Relaxed structures: In0.0625Al0.5Ga0.4375As0.875P0.125/Al0.125Ga0.875As on AlAs0.75P0.25(001)

Each layer is strained to the substrate's lattice, and an alloy is one quasirandom cell.

Bulk In0.0625Al0.5Ga0.4375As0.875P0.125, strained in its (001) plane (8 Al, 14 As, 7 Ga, 1 In and 2 P atoms), relaxed in r2SCAN+rVV10:
32
Lattice="7.9408 0 0 0 7.9408 0 0 0 11.3984" pbc="T T T"
Al 3.988 4.03 0.644
Al 3.981 7.88 0.642
Ga 7.926 3.992 0.687
Al 7.931 7.924 0.684
As 1.997 4.065 2.04
As 1.995 7.839 2.04
As 5.945 3.973 2.124
As 5.947 7.938 2.129
In 1.992 1.983 3.553
Al 5.952 1.995 3.571
Ga 5.957 5.945 3.57
Ga 1.983 5.95 3.559
As 0.007 5.946 4.999
As 3.961 5.948 4.996
As 4.058 1.994 5.085
As 7.859 1.996 5.087
Al 3.98 7.923 6.435
Ga 7.931 7.916 6.447
Ga 0.032 3.997 6.486
Ga 3.94 3.991 6.471
P 1.994 3.98 7.851
As 5.949 3.99 7.87
As 1.992 7.935 7.852
As 5.946 7.921 7.871
Al 1.987 2.032 9.227
Al 5.954 1.987 9.263
Ga 2.022 5.912 9.254
Al 5.911 5.953 9.292
P 3.973 5.949 10.647
As 7.933 5.953 10.647
As 0.009 1.992 10.674
As 3.962 1.99 10.676

A superlattice of the two layers (16 Al, 46 As, 30 Ga, 2 In and 2 P atoms), relaxed in r2SCAN:
96
Lattice="7.9408 0 0 0 7.9408 0 0 0 34.1528" pbc="T T T"
Al 3.993 3.992 0.678
Ga 7.92 3.992 0.679
Al 3.997 7.921 0.691
Al 7.914 7.925 0.695
As 1.987 4.062 2.043
As 1.985 7.841 2.045
As 5.956 3.965 2.141
As 5.957 0.006 2.166
In 1.981 1.982 3.563
Al 5.963 1.999 3.597
Ga 5.957 5.941 3.581
Ga 1.982 5.95 3.56
As 0.01 5.946 5.003
As 3.959 5.948 4.997
As 4.054 1.996 5.087
As 7.862 1.997 5.107
Al 3.98 7.924 6.434
Ga 0.034 4.001 6.491
Ga 3.938 3.992 6.471
Ga 7.932 7.912 6.452
P 1.995 3.981 7.849
As 1.995 7.934 7.85
As 5.948 3.99 7.868
As 5.945 7.92 7.868
Al 1.987 2.032 9.217
Ga 2.023 5.911 9.247
Al 5.954 1.987 9.254
Al 5.911 5.952 9.285
P 3.972 5.948 10.633
As 7.934 5.951 10.634
As 0.01 1.993 10.659
As 3.961 1.991 10.662
Al 3.986 4.03 12.025
Al 3.977 7.88 12.016
Ga 7.925 3.991 12.073
Al 7.935 7.925 12.059
As 1.999 4.065 13.422
As 1.996 7.837 13.418
As 5.939 3.974 13.502
As 5.945 7.936 13.484
In 1.996 1.981 14.93
Al 5.947 1.982 14.925
Ga 1.985 5.951 14.938
Ga 5.957 5.957 14.931
As 7.843 1.98 16.436
As 3.972 5.956 16.364
As 7.94 5.96 16.362
As 4.069 1.984 16.455
Ga 3.987 3.992 17.821
Ga 7.924 3.989 17.81
Ga 3.987 7.919 17.826
Al 7.925 7.924 17.816
As 1.983 3.974 19.218
As 1.982 7.937 19.22
As 5.958 3.988 19.256
As 5.961 7.921 19.257
Ga 1.987 1.985 20.642
Al 5.955 1.984 20.649
Ga 1.986 5.955 20.647
Ga 5.956 5.954 20.682
As 0.001 1.985 22.065
As 3.97 1.986 22.066
As 0.01 5.955 22.081
As 3.962 5.954 22.079
Ga 0.005 0.003 23.491
Ga 3.966 0.002 23.49
Ga 0.005 3.967 23.491
Ga 3.966 3.968 23.49
As 1.986 0.001 24.911
As 5.955 0 24.906
As 1.987 3.969 24.91
As 5.955 3.969 24.905
Ga 1.986 1.986 26.325
Ga 5.955 1.986 26.325
Ga 1.986 5.954 26.325
Ga 5.956 5.954 26.325
As 0.003 1.983 27.741
As 3.968 1.986 27.743
As 0.003 5.957 27.745
As 3.969 5.956 27.746
Al 0.002 0.002 29.16
Ga 3.967 0.002 29.164
Ga 0.003 3.968 29.158
Ga 3.967 3.97 29.162
As 1.982 0.004 30.588
As 5.959 0.014 30.57
As 1.985 3.967 30.589
As 5.956 3.958 30.57
Ga 1.986 1.985 32.021
Al 5.952 1.986 32.007
Ga 1.984 5.956 32.004
Ga 5.957 5.955 31.958
As 3.978 1.984 33.444
As 7.932 1.982 33.438
As 3.996 5.959 33.398
As 7.915 5.964 33.398
